Relaxed surfaces of ZnLiS4CdIn (P2/m)

Miller indices refer to the conventional cell with roughly a = 6.9 Å, b = 4.0 Å, c = 12.7 Å, beta = 90.4°. A slab's termination, or an adsorbate's site, needn't be the most stable one. Unless it was free, the lattice is the bulk crystal's, which may come from another functional.

A (001) slab (2 Cd, 2 In, 2 Li, 8 S and 2 Zn atoms), relaxed in r2SCAN+rVV10:
16
Lattice="3.9626 0 0 0 6.9886 0 0 0 24.142" pbc="T T F"
S 0 2.403 7.143
S 1.981 5.916 7.089
In 1.981 1.185 7.96
Cd 0 4.771 8.077
S 1.981 1.186 10.499
S 0 4.587 10.653
Li 1.981 5.798 10.954
Zn 0 2.331 11.058
Zn 0 4.657 13.084
Li 1.981 1.191 13.189
S 0 2.402 13.489
S 1.981 5.803 13.643
Cd 0 2.218 16.065
In 1.981 5.804 16.182
S 0 4.585 16.999
S 1.981 1.073 17.053

A (001) slab (4 Cd, 4 In, 4 Li, 16 S and 4 Zn atoms), relaxed in r2SCAN+rVV10 with the first 16 atoms held:
32
Lattice="3.9626 0 0 0 6.9886 0 0 0 36.6643" pbc="T T F"
Zn 0 4.663 13.103
Li 1.981 1.198 13.161
S 0 2.393 13.46
S 1.981 5.827 13.633
Cd 0 2.213 15.998
In 1.981 5.8 16.161
S 0 4.57 16.891
S 1.981 1.083 16.952
S 1.981 5.755 19.712
S 0 2.268 19.774
In 1.981 1.038 20.503
Cd 0 4.625 20.666
S 1.981 1.012 23.031
S 0 4.445 23.204
Li 1.981 5.641 23.504
Zn 0 2.175 23.561
S 0 2.421 7.129
S 1.981 5.923 7.078
In 1.981 1.196 7.937
Cd 0 4.784 8.077
S 1.981 1.199 10.477
S 0 4.604 10.652
Li 1.981 5.812 10.948
Zn 0 2.347 11.026
Zn 0 4.491 25.638
Li 1.981 1.026 25.716
S 0 2.234 26.012
S 1.981 5.639 26.188
Cd 0 2.054 28.587
In 1.981 5.642 28.727
S 0 4.417 29.536
S 1.981 0.915 29.586
